Relaxed structures: P4/nmm SrHBr(001) on Fm-3m K2Pt(110)

9 cells of SrHBr(001) on 4 of K2Pt(110), with [210] along [1-1-2]; the film is strained by +2.7% and −3.2% in the plane and +0.8% along its normal. The learned potential PET-MAD placed the film on the substrate, for up to three pairs of terminations. DFT then relaxed up to 6 Å on each side of the interface, with the rest of the substrate held and the rest of the film rigid, and the same atoms of each slab alone.

The interface (54 Br, 54 H, 72 K, 36 Pt and 54 Sr atoms), relaxed in r2SCAN+rVV10:
270
Lattice="5.2999 7.4952 0 -15.8998 7.4952 0 0 0 57.6" pbc="T T F"
K -2.648 1.771 6.864
K -7.949 5.721 6.868
K -2.649 5.721 6.868
K 2.651 5.721 6.868
K -13.248 9.267 6.864
K -7.948 9.267 6.864
K -2.648 9.267 6.864
K -7.949 13.217 6.868
Pt -10.606 7.491 7.022
Pt -5.306 7.491 7.022
Pt -0.006 7.491 7.022
Pt 5.294 7.491 7.022
Pt -2.655 3.746 9.443
Pt 2.645 3.746 9.443
Pt -7.955 11.241 9.443
Pt -2.655 11.241 9.443
K -0.002 1.88 9.543
K -10.599 5.613 9.548
K -5.3 5.613 9.548
K 0.001 5.613 9.548
K -10.602 9.375 9.543
K -5.302 9.375 9.543
K -0.002 9.375 9.543
K -10.599 13.108 9.548
Pt 0 0 12.155
K -2.65 1.874 12.155
K -7.95 5.621 12.155
K -2.65 5.621 12.155
K 2.65 5.621 12.155
Pt -10.6 7.495 12.155
Pt -5.3 7.495 12.155
Pt 0 7.495 12.155
K -13.25 9.369 12.155
K -7.95 9.369 12.155
K -2.65 9.369 12.155
K -7.95 13.117 12.155
K 0 1.874 14.805
Pt -7.95 3.748 14.805
Pt -2.65 3.748 14.805
Pt 2.65 3.748 14.805
K -10.6 5.621 14.805
K -5.3 5.621 14.805
K 0 5.621 14.805
K -10.6 9.369 14.805
K -5.3 9.369 14.805
K 0 9.369 14.805
Pt -7.95 11.243 14.805
K -10.6 13.117 14.805
Pt 0 0 17.455
K -2.65 1.874 17.455
K -7.95 5.621 17.455
K -2.65 5.621 17.455
K 2.65 5.621 17.455
Pt -10.6 7.495 17.455
Pt -5.3 7.495 17.455
Pt 0 7.495 17.455
K -13.25 9.369 17.455
K -7.95 9.369 17.455
K -2.65 9.369 17.455
K -7.95 13.117 17.455
K 0 1.874 20.105
Pt -7.95 3.748 20.105
Pt -2.65 3.748 20.105
Pt 2.65 3.748 20.105
K -10.6 5.621 20.105
K -5.3 5.621 20.105
K 0 5.621 20.105
K -10.6 9.369 20.105
K -5.3 9.369 20.105
K 0 9.369 20.105
Pt -7.95 11.243 20.105
K -10.6 13.117 20.105
Pt 0 0 22.755
K -2.65 1.874 22.755
K -7.95 5.621 22.755
K -2.65 5.621 22.755
K 2.65 5.621 22.755
Pt -10.6 7.495 22.755
Pt -5.3 7.495 22.755
Pt 0 7.495 22.755
K -13.25 9.369 22.755
K -7.95 9.369 22.755
K -2.65 9.369 22.755
K -7.95 13.117 22.755
K -0.024 1.903 25.417
Pt -2.663 3.72 25.392
K -10.607 5.641 25.413
K -5.311 5.566 25.413
K 0.017 5.609 25.376
K -0.001 9.314 25.417
K -10.57 9.398 25.397
Pt -13.221 11.273 25.406
K -5.308 9.294 25.469
Pt -2.682 11.21 25.459
Pt -7.937 11.252 25.509
K -10.6 13.199 25.485
K -2.593 5.662 27.912
K -13.256 9.302 27.882
K -2.701 1.798 28.016
K -8.006 5.657 28.022
K 2.635 5.679 28.037
Pt 0.021 7.42 28.049
K -2.636 9.221 28.002
Pt -10.631 7.557 28.081
K -7.926 9.276 28.11
K -7.92 13.24 28.053
Pt -0.049 0.148 28.21
Pt -5.237 7.334 28.171
Br 1.958 3.262 30.695
Br -2.344 3.911 30.675
Br -6.539 4.646 30.804
Br -10.493 5.473 30.929
Br 2.439 7.282 30.911
Br -9.849 9.919 30.878
Br -1.826 8.201 30.963
Br -5.933 9.12 30.97
Br -9.184 13.804 30.99
Sr -0.412 1.4 31.796
Sr 0.031 5.662 31.947
Sr -4.193 6.496 31.899
Sr -12.182 8.097 32.027
Sr -4.677 2.274 32.087
Sr -8.204 7.294 32.149
Sr -11.65 12.294 32.181
Sr -3.512 10.616 32.302
Sr -7.556 11.452 32.36
H -0.214 3.533 33.282
H -2.027 6.005 33.335
H -14.316 8.575 33.328
H -2.562 1.892 33.355
H -4.366 4.387 33.358
H 2.115 5.205 33.404
H -6.136 6.845 33.41
H 4.533 6.913 33.401
H 0.342 7.687 33.401
H -11.992 10.189 33.425
H -8.455 5.231 33.518
H -12.529 6.092 33.525
H -10.225 7.717 33.456
H -3.822 8.485 33.477
H -1.39 10.197 33.5
H -7.911 9.332 33.55
H -5.517 11.035 33.615
H -9.657 11.874 33.561
Sr -2.274 3.949 34.721
Sr 2.434 7.308 34.729
Sr 1.812 3.13 34.753
Sr -6.381 4.782 34.827
Sr -1.709 8.076 34.764
Sr -9.346 14.004 34.791
Sr -10.519 5.641 34.879
Sr -5.822 8.917 34.855
Sr -9.96 9.789 34.865
Br -0.518 1.459 35.979
Br -4.641 2.292 35.979
Br 0.07 5.623 35.979
Br -4.052 6.456 35.979
Br -8.174 7.289 35.979
Br -12.296 8.121 35.979
Br -3.463 10.62 35.979
Br -7.585 11.453 35.979
Br -11.707 12.286 35.979
Br 1.84 3.125 38.179
Br -2.282 3.958 38.179
Br -6.404 4.79 38.179
Br -10.527 5.623 38.179
Br 2.429 7.289 38.179
Br -1.693 8.122 38.179
Br -5.816 8.954 38.179
Br -9.938 9.787 38.179
Br -9.349 13.951 38.179
Sr -0.516 1.459 39.36
Sr -4.638 2.292 39.36
Sr 0.073 5.623 39.36
Sr -4.049 6.456 39.36
Sr -8.171 7.289 39.36
Sr -12.293 8.122 39.36
Sr -3.46 10.62 39.36
Sr -7.582 11.453 39.36
Sr -11.704 12.286 39.36
H -2.575 1.873 40.727
H -0.226 3.542 40.728
H -4.348 4.375 40.728
H -8.47 5.208 40.728
H 2.137 5.205 40.727
H -12.592 6.041 40.728
H -1.986 6.037 40.727
H -6.108 6.87 40.727
H 4.485 6.874 40.728
H -10.23 7.703 40.727
H 0.363 7.706 40.728
H -14.352 8.536 40.727
H -3.759 8.539 40.728
H -7.881 9.372 40.728
H -12.004 10.205 40.728
H -1.397 10.201 40.727
H -5.519 11.034 40.727
H -9.641 11.867 40.727
Sr 1.837 3.124 42.095
Sr -2.285 3.957 42.095
Sr -6.407 4.79 42.095
Sr -10.529 5.623 42.095
Sr 2.426 7.288 42.095
Sr -1.696 8.121 42.095
Sr -5.818 8.954 42.095
Sr -9.94 9.787 42.095
Sr -9.352 13.951 42.095
Br -0.518 1.459 43.277
Br -4.641 2.292 43.277
Br 0.07 5.623 43.277
Br -4.052 6.456 43.277
Br -8.174 7.289 43.277
Br -12.296 8.121 43.277
Br -3.463 10.62 43.277
Br -7.585 11.453 43.277
Br -11.707 12.286 43.277
Br 1.84 3.125 45.476
Br -2.282 3.958 45.476
Br -6.404 4.79 45.476
Br -10.527 5.623 45.476
Br 2.429 7.289 45.476
Br -1.693 8.122 45.476
Br -5.816 8.954 45.476
Br -9.938 9.787 45.476
Br -9.349 13.951 45.476
Sr -0.521 1.464 46.669
Sr -4.644 2.297 46.669
Sr 0.067 5.628 46.669
Sr -4.055 6.461 46.669
Sr -8.177 7.294 46.669
Sr -12.299 8.127 46.669
Sr -3.466 10.625 46.669
Sr -7.588 11.458 46.669
Sr -11.71 12.291 46.669
H -2.581 1.876 48.022
H -0.222 3.549 48.023
H -4.344 4.382 48.023
H -8.466 5.215 48.023
H 2.13 5.207 48.022
H -12.588 6.048 48.023
H -1.992 6.04 48.022
H -6.114 6.873 48.022
H 4.489 6.88 48.023
H -10.236 7.705 48.022
H 0.367 7.713 48.023
H -14.358 8.538 48.022
H -3.755 8.546 48.023
H -7.877 9.379 48.023
H -11.999 10.211 48.023
H -1.403 10.204 48.022
H -5.525 11.037 48.022
H -9.647 11.87 48.022
Sr 1.84 3.129 49.364
Sr -2.282 3.962 49.364
Sr -6.404 4.795 49.364
Sr -10.526 5.628 49.364
Sr 2.429 7.293 49.364
Sr -1.693 8.126 49.364
Sr -5.815 8.959 49.364
Sr -9.937 9.792 49.364
Sr -9.348 13.956 49.364
Br -0.516 1.466 50.658
Br -4.638 2.299 50.658
Br 0.073 5.63 50.658
Br -4.049 6.463 50.658
Br -8.171 7.295 50.658
Br -12.293 8.128 50.658
Br -3.46 10.627 50.658
Br -7.582 11.459 50.658
Br -11.704 12.292 50.658

The strained slab of P4/nmm SrHBr(001) alone (54 Br, 54 H and 54 Sr atoms), relaxed in r2SCAN+rVV10:
162
Lattice="5.2999 7.4952 0 -15.8998 7.4952 0 0 0 33.6" pbc="T T F"
Br 1.84 3.122 6.898
Br -2.282 3.954 6.898
Br -6.404 4.787 6.898
Br -10.527 5.62 6.899
Br 2.429 7.286 6.898
Br -1.693 8.117 6.898
Br -5.815 8.951 6.899
Br -9.938 9.784 6.898
Br -9.349 13.949 6.899
Sr -0.516 1.457 8.166
Sr -4.638 2.289 8.165
Sr 0.074 5.62 8.165
Sr -4.049 6.453 8.166
Sr -8.171 7.286 8.168
Sr -12.293 8.118 8.167
Sr -3.461 10.618 8.167
Sr -7.582 11.45 8.168
Sr -11.704 12.282 8.166
H -2.577 1.872 9.514
H -0.221 3.538 9.514
H -4.343 4.37 9.514
H -8.465 5.203 9.515
H 2.134 5.203 9.514
H -12.587 6.036 9.515
H -1.988 6.035 9.514
H -6.11 6.868 9.515
H 4.489 6.869 9.515
H -10.233 7.701 9.515
H 0.368 7.701 9.514
H -14.355 8.535 9.515
H -3.754 8.534 9.515
H -7.876 9.367 9.515
H -11.999 10.2 9.515
H -1.399 10.199 9.515
H -5.521 11.033 9.515
H -9.644 11.865 9.515
Sr 1.839 3.121 10.868
Sr -2.283 3.953 10.868
Sr -6.404 4.785 10.869
Sr -10.527 5.619 10.87
Sr 2.428 7.285 10.868
Sr -1.693 8.117 10.867
Sr -5.815 8.95 10.869
Sr -9.939 9.784 10.87
Sr -9.35 13.948 10.867
Br -0.515 1.453 12.048
Br -4.637 2.285 12.048
Br 0.074 5.617 12.048
Br -4.048 6.45 12.048
Br -8.171 7.282 12.048
Br -12.293 8.115 12.048
Br -3.46 10.614 12.048
Br -7.582 11.446 12.048
Br -11.704 12.279 12.048
Br 1.843 3.119 14.247
Br -2.279 3.951 14.247
Br -6.401 4.784 14.247
Br -10.523 5.617 14.247
Br 2.432 7.283 14.247
Br -1.69 8.115 14.247
Br -5.812 8.948 14.247
Br -9.934 9.781 14.247
Br -9.346 13.945 14.247
Sr -0.512 1.453 15.429
Sr -4.634 2.286 15.429
Sr 0.077 5.617 15.429
Sr -4.046 6.45 15.429
Sr -8.168 7.282 15.429
Sr -12.29 8.115 15.429
Sr -3.457 10.614 15.429
Sr -7.579 11.447 15.429
Sr -11.701 12.279 15.429
H -2.571 1.867 16.795
H -0.223 3.536 16.797
H -4.345 4.369 16.797
H -8.467 5.202 16.797
H 2.14 5.198 16.795
H -12.589 6.035 16.797
H -1.982 6.031 16.795
H -6.104 6.864 16.795
H 4.488 6.867 16.797
H -10.227 7.697 16.795
H 0.366 7.7 16.797
H -14.349 8.53 16.795
H -3.756 8.533 16.797
H -7.878 9.366 16.797
H -12 10.198 16.797
H -1.393 10.195 16.795
H -5.516 11.028 16.795
H -9.638 11.861 16.795
Sr 1.84 3.118 18.163
Sr -2.282 3.951 18.163
Sr -6.404 4.784 18.163
Sr -10.526 5.617 18.163
Sr 2.429 7.282 18.163
Sr -1.693 8.115 18.163
Sr -5.815 8.948 18.163
Sr -9.937 9.781 18.163
Sr -9.348 13.945 18.163
Br -0.515 1.453 19.345
Br -4.637 2.285 19.345
Br 0.074 5.617 19.345
Br -4.048 6.45 19.345
Br -8.171 7.282 19.345
Br -12.293 8.115 19.345
Br -3.46 10.614 19.345
Br -7.582 11.446 19.345
Br -11.704 12.279 19.345
Br 1.843 3.119 21.544
Br -2.279 3.951 21.544
Br -6.401 4.784 21.544
Br -10.523 5.617 21.544
Br 2.432 7.283 21.544
Br -1.69 8.115 21.544
Br -5.812 8.948 21.544
Br -9.934 9.781 21.544
Br -9.346 13.945 21.544
Sr -0.518 1.458 22.737
Sr -4.64 2.291 22.737
Sr 0.071 5.622 22.737
Sr -4.051 6.455 22.737
Sr -8.174 7.288 22.737
Sr -12.296 8.12 22.737
Sr -3.463 10.619 22.737
Sr -7.585 11.452 22.737
Sr -11.707 12.284 22.737
H -2.577 1.869 24.09
H -0.219 3.543 24.091
H -4.341 4.376 24.091
H -8.463 5.208 24.091
H 2.134 5.201 24.09
H -12.585 6.041 24.091
H -1.988 6.034 24.09
H -6.111 6.866 24.09
H 4.492 6.874 24.091
H -10.233 7.699 24.09
H 0.37 7.707 24.091
H -14.355 8.532 24.09
H -3.752 8.54 24.091
H -7.874 9.372 24.091
H -11.996 10.205 24.091
H -1.4 10.198 24.09
H -5.522 11.03 24.09
H -9.644 11.863 24.09
Sr 1.844 3.123 25.432
Sr -2.278 3.956 25.432
Sr -6.401 4.789 25.432
Sr -10.523 5.622 25.432
Sr 2.433 7.287 25.432
Sr -1.69 8.12 25.432
Sr -5.812 8.953 25.432
Sr -9.934 9.786 25.432
Sr -9.345 13.95 25.432
Br -0.512 1.459 26.726
Br -4.635 2.292 26.726
Br 0.076 5.623 26.726
Br -4.046 6.456 26.726
Br -8.168 7.289 26.726
Br -12.29 8.122 26.726
Br -3.457 10.62 26.726
Br -7.579 11.453 26.726
Br -11.701 12.286 26.726
